Relaxed crystal structures

Cs2Cu3ZrF12 (P21/m), relaxed in r2SCAN:
{"group": "P2_1/m", "cell": {"a": 7.797, "b": 7.088, "c": 10.31, "beta": 94.78}, "sites": [["Cs", "2e", 0.0137, 0.25, 0.65], ["Cs", "2e", 0.5558, 0.25, 0.8755], ["Cu", "2a", 0, 0, 0], ["Cu", "2d", 0.5, 0, 0.5], ["Cu", "2e", 0.2184, 0.25, 0.272], ["Zr", "2e", 0.7029, 0.25, 0.2594], ["F", "2e", 0.0165, 0.25, 0.9382], ["F", "2e", 0.462, 0.25, 0.1723], ["F", "2e", 0.5994, 0.25, 0.4633], ["F", "2e", 0.9394, 0.25, 0.3549], ["F", "4f", 0.1406, 0.0516, 0.1577], ["F", "4f", 0.232, 0.5719, 0.8835], ["F", "4f", 0.2974, 0.0567, 0.3939], ["F", "4f", 0.3484, 0.0198, 0.6724]]}

Cu3Zr2F17 (R-3m), relaxed in r2SCAN:
{"group": "R-3m", "cell": {"a": 7.095, "c": 21.621}, "sites": [["Cu", "9e", 0.5, 0, 0], ["Zr", "6c", 0, 0, 0.1848], ["F", "6c", 0, 0, 0.0971], ["F", "9d", 0.5, 0, 0.5], ["F", "18h", 0.207, 0.793, 0.0164], ["F", "18h", 0.463, 0.537, 0.9156]]}

Ag3ZrF10 (P-3m1), relaxed in r2SCAN:
{"group": "P-3m1", "cell": {"a": 7.646, "c": 4.091}, "sites": [["Ag", "3e", 0.5, 0, 0], ["Zr", "1a", 0, 0, 0], ["F", "1b", 0, 0, 0.5], ["F", "3f", 0.5, 0, 0.5], ["F", "6i", 0.16, 0.84, 0.1142]]}

CoF3 (R-3c), relaxed in r2SCAN:
{"group": "R-3c", "cell": {"a": 4.998, "c": 13.342}, "sites": [["Co", "6b", 0, 0, 0], ["F", "18e", 0.6129, 0, 0.25]]}

Cu3ZrF13 (Cm), relaxed in r2SCAN:
{"group": "Cm", "cell": {"a": 12.181, "b": 7.068, "c": 11.306, "beta": 110.78}, "sites": [["Cu", "2a", 0, 0, 0], ["Cu", "2a", 0.1135, 0, 0.3398], ["Cu", "4b", 0.2487, 0.2521, 0.9953], ["Cu", "4b", 0.3595, 0.2491, 0.3364], ["Zr", "2a", 0.3677, 0, 0.6274], ["Zr", "2a", 0.7252, 0, 0.7023], ["F", "2a", 0.1044, 0, 0.1678], ["F", "2a", 0.1811, 0, 0.5211], ["F", "2a", 0.2998, 0, 0.0203], ["F", "2a", 0.375, 0, 0.2847], ["F", "2a", 0.3943, 0, 0.8018], ["F", "2a", 0.5538, 0, 0.7048], ["F", "2a", 0.6406, 0, 0.5263], ["F", "2a", 0.6915, 0, 0.9648], ["F", "2a", 0.8489, 0, 0.3903], ["F", "2a", 0.8995, 0, 0.8319], ["F", "4b", 0.0027, 0.1953, 0.316], ["F", "4b", 0.0886, 0.1889, 0.955], ["F", "4b", 0.217, 0.2052, 0.3601], ["F", "4b", 0.2231, 0.2622, 0.8187], ["F", "4b", 0.2669, 0.3028, 0.1661], ["F", "4b", 0.3106, 0.2759, 0.6449], ["F", "4b", 0.4102, 0.3096, 0.0396], ["F", "4b", 0.4265, 0.1817, 0.5084]]}

Cu2ZrF10 (P-6m2), relaxed in r2SCAN:
{"group": "P-6m2", "cell": {"a": 7.316, "c": 11.342}, "sites": [["Cu", "6n", 0.1655, 0.8345, 0.339], ["Zr", "3j", 0.1793, 0.8207, 0], ["F", "3j", 0.8626, 0.1374, 0], ["F", "3k", 0.1951, 0.8049, 0.5], ["F", "6n", 0.1252, 0.8748, 0.1775], ["F", "6n", 0.4507, 0.5493, 0.0989], ["F", "6n", 0.4574, 0.5426, 0.3232], ["F", "6n", 0.8758, 0.1242, 0.3637]]}

Fe2ZrF10 (P-6m2), relaxed in r2SCAN:
{"group": "P-6m2", "cell": {"a": 7.469, "c": 11.604}, "sites": [["Fe", "6n", 0.1657, 0.8343, 0.3361], ["Zr", "3j", 0.1795, 0.8205, 0], ["F", "3j", 0.8673, 0.1327, 0], ["F", "3k", 0.1866, 0.8134, 0.5], ["F", "6n", 0.1278, 0.8722, 0.1723], ["F", "6n", 0.4489, 0.5511, 0.0964], ["F", "6n", 0.4536, 0.5464, 0.3224], ["F", "6n", 0.8777, 0.1223, 0.3559]]}

MnFe5Zr2F25 (Pmm2), relaxed in r2SCAN:
{"group": "Pmm2", "cell": {"a": 7.656, "b": 3.956, "c": 16.973}, "sites": [["Zr", "2e", 0.2705, 0, 0], ["Fe", "1a", 0, 0, 0.2003], ["Fe", "2e", 0.2518, 0, 0.3852], ["Fe", "2e", 0.2501, 0, 0.6077], ["Mn", "1a", 0, 0, 0.7927], ["F", "2f", 0.2989, 0.5, 0.0056], ["F", "1b", 0, 0.5, 0.189], ["F", "2f", 0.2514, 0.5, 0.3813], ["F", "2f", 0.2503, 0.5, 0.6049], ["F", "1b", 0, 0.5, 0.8083], ["F", "1a", 0, 0, 0.0006], ["F", "1c", 0.5, 0, 0.0694], ["F", "1c", 0.5, 0, 0.9324], ["F", "2e", 0.187, 0, 0.1139], ["F", "2e", 0.1872, 0, 0.2732], ["F", "1a", 0, 0, 0.4048], ["F", "1c", 0.5, 0, 0.3605], ["F", "2e", 0.2974, 0, 0.4939], ["F", "1a", 0, 0, 0.5841], ["F", "1c", 0.5, 0, 0.625], ["F", "2e", 0.1988, 0, 0.7164], ["F", "2e", 0.1947, 0, 0.8893]]}

Fe3ZrF13 (R-3m), relaxed in r2SCAN:
{"group": "R-3m", "cell": {"a": 7.333, "c": 33.292}, "sites": [["Fe", "18h", 0.1649, 0.8351, 0.2754], ["Zr", "6c", 0, 0, 0.1778], ["F", "6c", 0, 0, 0.1209], ["F", "9d", 0.5, 0, 0.5], ["F", "9e", 0.5, 0, 0], ["F", "18h", 0.1203, 0.8797, 0.6033], ["F", "18h", 0.1276, 0.8724, 0.2185], ["F", "18h", 0.128, 0.872, 0.7193]]}

Cs2Pd3ZrF12 (R-3m), relaxed in r2SCAN:
{"group": "R-3m", "cell": {"a": 7.737, "c": 19.733}, "sites": [["Cs", "6c", 0, 0, 0.1028], ["Pd", "9e", 0.5, 0, 0], ["Zr", "3b", 0, 0, 0.5], ["F", "18h", 0.1952, 0.8048, 0.9733], ["F", "18h", 0.4578, 0.5422, 0.1097]]}
